Relaxed structures: amorphous Fe60Co22Hf18

A learned potential made each cell by melting and quenching, and DFT then relaxed it at 0 K.

A cell of the glass, with its volume free (22 Co, 60 Fe and 18 Hf atoms), relaxed in r2SCAN:
100
Lattice="11.0211 0 0 0 11.0211 0 0 0 11.0211" pbc="T T T"
Fe 5.338 9.875 0.06
Fe 6.022 1.309 0.218
Fe 4.77 5.368 0.28
Hf 9.132 4.951 0.419
Co 2.774 6.811 0.408
Fe 10.311 7.578 0.489
Hf 1.352 0.976 0.673
Hf 7.67 8.157 0.708
Fe 1.316 8.677 1.063
Fe 10.112 10.111 1.177
Hf 2.568 4.154 1.319
Fe 4.985 7.654 1.308
Fe 3.92 1.274 1.515
Fe 9.836 1.956 1.598
Fe 5.209 3.398 1.609
Co 8.053 0.37 1.708
Fe 7.521 2.795 1.654
Fe 3.446 9.707 1.703
Fe 6.836 5.435 1.839
Co 0.133 3.788 2.107
Fe 0.377 6.112 2.094
Fe 5.923 10.033 2.265
Fe 9.032 6.759 2.624
Fe 2.533 7.085 2.678
Co 1.491 10.535 2.737
Co 6.008 1.288 2.882
Fe 4.477 5.622 2.903
Fe 8.896 4.043 3.025
Fe 10.814 8.54 2.969
Fe 1.618 1.96 3.09
Fe 10.455 0.375 3.334
Fe 6.735 7.565 3.264
Fe 3.792 2.977 3.474
Fe 8.39 1.718 3.729
Fe 4.53 8.35 3.674
Hf 8.31 9.726 3.681
Fe 1.812 4.667 3.788
Hf 3.906 0.299 4.139
Hf 6.3 3.649 4.052
Fe 2.203 8.929 4.18
Co 10.765 2.613 4.361
Fe 10.247 5.261 4.359
Co 7.699 5.664 4.553
Fe 0.75 6.948 4.584
Co 5.982 10.016 4.686
Fe 9.114 7.458 4.912
Co 3.097 6.777 5.022
Fe 5.498 6.327 5.099
Co 10.561 9.22 5.238
Co 6.725 1.321 5.328
Fe 2.282 2.552 5.282
Fe 3.802 4.569 5.34
Hf 1.197 0.058 5.434
Co 4.696 2.433 5.94
Fe 0.801 4.359 5.921
Fe 6.826 8.1 5.892
Hf 9.303 0.566 6.013
Hf 8.817 3.538 6.046
Hf 4.078 8.906 6.326
Fe 1.276 8.422 6.61
Fe 6.048 4.338 6.683
Fe 10.683 6.501 6.736
Co 7.114 10.415 6.671
Co 0.381 2.215 6.805
Co 8.46 5.926 6.792
Fe 4.996 0.298 6.908
Co 2.799 0.915 7.052
Fe 2.01 6.055 7.05
Fe 4.396 6.109 7.33
Hf 9.08 8.613 7.354
Hf 3.161 3.396 7.755
Fe 10.932 10.509 7.95
Fe 6.664 6.659 7.977
Co 2.255 9.923 8.119
Hf 6.53 1.992 8.296
Fe 9.592 2.135 8.363
Co 3.067 7.712 8.398
Fe 8.511 0.015 8.46
Hf 10.961 4.461 8.469
Co 7.972 4.353 8.665
Hf 6.223 9.326 8.735
Fe 1.1 1.393 8.841
Fe 5.392 4.716 8.958
Hf 0.677 7.54 9.189
Fe 9.031 6.642 9.282
Fe 2.822 5.406 9.504
Hf 3.76 0.496 9.584
Fe 4.918 7.197 9.742
Co 9.475 9.178 9.92
Fe 2.04 3.112 10.1
Fe 0.894 10.029 10.11
Fe 10.088 0.554 10.274
Fe 8.372 2.157 10.447
Fe 4.362 3.011 10.365
Co 6.9 6.129 10.376
Fe 3.174 8.94 10.386
Fe 10.784 2.926 10.609
Fe 7.702 10.652 10.618
Fe 6.671 3.773 10.689
Co 0.654 5.361 10.795

A cell of the glass, with its volume free (22 Co, 60 Fe and 18 Hf atoms), relaxed in r2SCAN:
100
Lattice="11.0203 0 0 0 11.0203 0 0 0 11.0203" pbc="T T T"
Co 8.527 1.87 0.034
Fe 1.429 5.896 0.216
Fe 10.559 3.587 0.314
Fe 7.635 6.288 0.431
Fe 7.654 10.577 0.55
Co 1.465 2.156 0.712
Fe 3.567 0.982 0.849
Hf 3.78 3.831 0.78
Fe 3.771 7.483 0.767
Fe 1.613 8.51 1.06
Fe 9.834 5.639 1.152
Fe 6.73 3.805 1.337
Co 5.386 5.888 1.345
Fe 10.144 1.064 1.44
Co 3.589 9.671 1.645
Fe 10.6 9.694 1.645
Co 8.53 8.242 1.665
Fe 6.145 8.379 1.693
Co 5.655 10.818 1.837
Fe 7.438 1.459 2.023
Fe 1.152 4.312 1.977
Fe 1.557 0.316 2.249
Fe 0.419 6.945 2.217
Fe 9.1 3.486 2.278
Co 5.173 2.058 2.38
Co 2.786 2.486 2.787
Hf 2.923 6.172 2.845
Fe 8.371 10.3 2.815
Hf 7.797 5.905 2.978
Fe 0.168 2.511 3.199
Fe 5.045 4.418 3.202
Fe 3.799 0.263 3.445
Hf 1.944 9.033 3.598
Co 10.783 0.01 3.699
Fe 6.931 3.061 3.747
Fe 10.612 5.181 3.655
Co 4.693 9.009 3.689
Co 8.884 1.572 3.829
Co 5.357 6.843 3.77
Hf 9.999 8.293 3.836
Hf 6.242 0.142 4.544
Fe 7.458 8.42 4.538
Fe 1.912 1.155 4.561
Fe 4.471 2.399 4.709
Fe 8.888 3.927 4.814
Hf 2.056 3.957 4.829
Fe 0.859 6.694 5.166
Fe 8.98 10.605 5.163
Fe 4.426 5.193 5.348
Fe 6.812 5.844 5.326
Co 9.277 6.339 5.376
Fe 3.361 7.303 5.483
Fe 3.502 9.763 5.697
Hf 10.508 2.026 5.933
Co 7.773 1.671 6.032
Fe 6.341 3.586 5.993
Fe 5.558 8.331 5.975
Hf 0.757 10.278 6.019
Fe 10.946 4.643 6.218
Fe 9.731 8.613 6.385
Fe 3.285 0.98 6.624
Fe 4.083 3.349 6.821
Fe 7.327 10.003 6.802
Fe 7.766 7.383 6.907
Co 1.557 8.053 6.886
Fe 5.767 1.457 7.448
Hf 8.516 4.74 7.354
Fe 1.761 2.806 7.462
Fe 9.525 10.86 7.475
Hf 2.176 5.484 7.589
Fe 4.96 10.289 7.605
Hf 5.427 5.89 7.721
Fe 10.524 6.942 7.824
Co 3.926 8.053 7.843
Fe 0.734 0.736 8.167
Fe 2.584 10.062 8.152
Co 10.807 3.588 8.346
Co 6.39 3.477 8.359
Co 6.309 8.46 8.409
Hf 8.516 1.92 8.504
Co 8.763 8.816 8.548
Co 0.134 9.352 8.496
Fe 4.024 3.556 9.116
Fe 7.189 10.692 9.142
Fe 3.195 1.254 9.205
Fe 8.004 6.567 9.192
Hf 2.025 7.826 9.534
Fe 10.478 5.422 9.705
Fe 1.704 3.777 9.933
Fe 10.839 1.792 9.975
Fe 3.665 5.756 9.994
Fe 9.628 10.654 10.028
Fe 6.002 4.762 10.216
Fe 5.588 7.209 10.233
Fe 8.336 4.097 10.272
Hf 4.652 9.801 10.32
Hf 5.923 1.793 10.512
Co 7.495 8.589 10.506
Hf 1.347 10.642 10.649
Hf 10.208 7.924 10.654

A cell of the glass, with its volume free (22 Co, 60 Fe and 18 Hf atoms), relaxed in r2SCAN:
100
Lattice="11.0203 0 0 0 11.0203 0 0 0 11.0203" pbc="T T T"
Fe 3.129 10.259 0.247
Fe 7.496 1.406 0.302
Fe 10.959 4.746 0.257
Co 2.218 5.904 0.342
Fe 10.205 0.383 0.632
Hf 4.526 1.764 0.61
Fe 2.123 3.488 0.579
Fe 5.576 10.211 0.637
Fe 1.627 1.03 0.829
Co 7.986 10.319 0.876
Fe 8.849 3.713 1.132
Co 4.725 4.428 1.191
Hf 7.175 7.946 1.262
Fe 0.926 9.737 1.419
Fe 10.859 2.516 1.702
Fe 7.083 5.354 1.778
Fe 0.453 7.112 1.842
Co 4.933 6.649 1.893
Fe 6.632 2.979 1.985
Fe 9.346 6.179 2.085
Hf 2.82 8.146 2.196
Co 9.748 9.535 2.367
Fe 3.375 0.25 2.588
Fe 6.059 0.586 2.557
Co 0.347 4.655 2.557
Hf 8.721 1.142 2.78
Fe 1.976 2.47 2.802
Fe 5.033 9.407 2.924
Fe 0.566 0.306 3.146
Co 4.35 2.556 3.073
Hf 3.032 4.979 3.073
Fe 7.522 9.621 3.335
Fe 8.736 3.864 3.469
Fe 5.743 4.801 3.652
Co 6.367 7.531 3.73
Fe 0.522 8.812 3.875
Co 9.094 8.011 4.027
Fe 6.531 2.427 4.165
Co 3.993 7.18 4.221
Fe 10.789 2.234 4.319
Fe 7.888 5.937 4.299
Co 10.347 6.132 4.399
Fe 2.778 9.863 4.412
Fe 1.543 6.674 4.476
Fe 4.675 0.668 4.843
Fe 0.984 4.28 4.788
Fe 7.039 0.152 4.954
Fe 9.564 10.525 4.962
Co 4.544 3.382 5.228
Fe 8.62 1.992 5.327
Fe 5.055 9.124 5.349
Hf 2.23 1.722 5.391
Fe 9.775 4.106 5.649
Co 7.207 4.121 5.703
Fe 0.832 10.379 5.804
Hf 5.644 6.365 6.045
Fe 10.501 8.22 6.083
Hf 7.664 8.847 6.296
Fe 6.421 2.021 6.453
Hf 2.609 8.08 6.469
Hf 2.848 4.994 6.592
Fe 10.432 1.293 6.753
Fe 3.43 10.558 6.787
Hf 8.658 6.016 6.855
Fe 0.424 6.133 7.015
Fe 0.51 3.446 7.059
Fe 5.821 10.781 7.125
Fe 8.153 0.429 7.229
Fe 5.169 3.881 7.33
Co 4.2 1.677 7.372
Co 8.725 2.887 7.6
Co 5.044 8.632 7.744
Fe 1.44 0.519 7.842
Fe 10 10.087 7.838
Fe 2.462 2.865 8.09
Co 0.641 8.519 8.34
Co 4.68 6.334 8.363
Fe 9.376 7.793 8.424
Fe 6.985 4.628 8.523
Fe 10.082 4.683 8.588
Fe 6.885 7.164 8.627
Co 2.725 9.52 8.835
Fe 2.425 6.822 8.854
Hf 6.364 1.788 8.995
Fe 1.406 4.677 9.186
Fe 4.648 10.68 9.311
Hf 7.244 9.706 9.376
Co 9.095 0.598 9.503
Fe 2.839 1.223 9.671
Hf 0.217 2.253 9.725
Hf 4.022 4.239 9.683
Co 0.177 6.599 9.799
Fe 8.738 3.096 9.909
Fe 0.847 10.521 9.996
Hf 8.574 5.892 10.397
Hf 4.405 8.048 10.406
Fe 5.881 5.973 10.623
Co 1.666 8.241 10.707
Fe 6.605 3.743 10.808
Hf 9.968 8.782 10.777

A cell of the glass, with its volume free (22 Co, 60 Fe and 18 Hf atoms), relaxed in r2SCAN:
100
Lattice="11.0161 0 0 0 11.0161 0 0 0 11.0161" pbc="T T T"
Co 7.728 2.687 0.039
Fe 3.485 2.849 0.063
Fe 9.059 6.44 0.158
Co 10.21 10.299 0.462
Fe 6.986 7.862 0.735
Fe 7.024 5.13 0.798
Fe 9.571 4.194 0.932
Co 3.048 0.735 1.015
Fe 7.801 10.214 0.967
Hf 2.337 7.048 1.182
Fe 9.578 1.544 1.349
Fe 5.648 3.017 1.396
Fe 4.352 5.106 1.424
Hf 1.19 3.255 1.519
Co 5.525 10.012 1.52
Fe 9.373 8.297 1.644
Co 4.497 8.038 1.782
Fe 0.826 0.215 1.862
Co 7.13 1.165 1.932
Fe 0.004 6.2 2.001
Co 0.563 8.857 2.152
Fe 2.911 9.746 2.239
Co 6.039 6.673 2.448
Fe 7.806 3.388 2.477
Fe 4.726 0.832 2.794
Fe 3.795 3.232 2.856
Hf 8.513 5.988 2.873
Fe 7.497 8.637 3.039
Fe 9.466 10.49 2.981
Co 10.051 3.504 3.126
Fe 2.249 5.157 3.16
Fe 2.403 1.322 3.408
Co 5.991 4.583 3.415
Fe 0.008 1.449 3.704
Fe 8.604 1.6 3.9
Fe 4.278 6.162 3.896
Fe 6.901 10.965 3.96
Fe 0.884 10.223 4.108
Fe 6.059 2.367 4.153
Hf 5.154 8.994 4.192
Co 1.556 3.193 4.386
Hf 2.198 7.774 4.382
Hf 10.122 8.17 4.442
Fe 3.136 10.553 4.546
Hf 10.957 5.148 4.621
Co 6.808 6.759 4.76
Fe 3.773 3.078 5.315
Hf 8.064 3.932 5.258
Fe 7.858 9.268 5.408
Co 10.347 2.666 5.639
Fe 2.835 5.306 5.735
Hf 9.885 0.076 5.834
Fe 4.819 0.909 5.841
Fe 5.437 5.072 5.901
Co 7.474 1.15 6.041
Co 8.879 6.393 5.967
Co 4.646 7.315 6.066
Hf 1.883 0.886 6.436
Fe 0.992 9.277 6.444
Fe 3.573 9.5 6.473
Fe 1.291 3.61 6.734
Fe 6.051 3.008 6.848
Fe 5.943 10.023 6.789
Hf 0.417 6.564 6.911
Co 9.631 8.679 7.158
Fe 2.737 7.423 7.271
Hf 7.007 7.698 7.326
Fe 9.917 4.352 7.446
Fe 7.415 5.018 7.621
Fe 8.089 10.451 7.773
Fe 8.454 2.413 7.94
Co 11.012 2.138 7.98
Hf 3.778 2.761 8.058
Fe 2.417 5.121 8.168
Co 4.714 5.853 8.215
Fe 6.401 1.143 8.277
Fe 4.339 10.944 8.322
Fe 9.284 6.552 8.532
Fe 4.603 8.346 8.498
Fe 2.342 9.627 8.567
Fe 0.385 8.241 8.692
Hf 10.857 10.803 8.835
Co 1.563 3.135 9.436
Fe 2.463 7.3 9.6
Fe 6.292 9.68 9.588
Fe 2.597 0.787 9.651
Fe 8.55 4.537 9.704
Fe 6.996 6.529 9.663
Hf 5.848 3.995 9.754
Hf 8.76 8.779 9.843
Fe 8.326 0.635 10.013
Co 10.065 2.783 10.046
Hf 0.288 5.334 10.007
Fe 3.163 5.023 10.333
Fe 3.893 9.462 10.644
Fe 4.827 6.848 10.66
Hf 5.406 0.929 10.751
Fe 0.644 1.345 10.817
Co 1.552 9.757 10.916
Fe 0.041 7.915 10.97
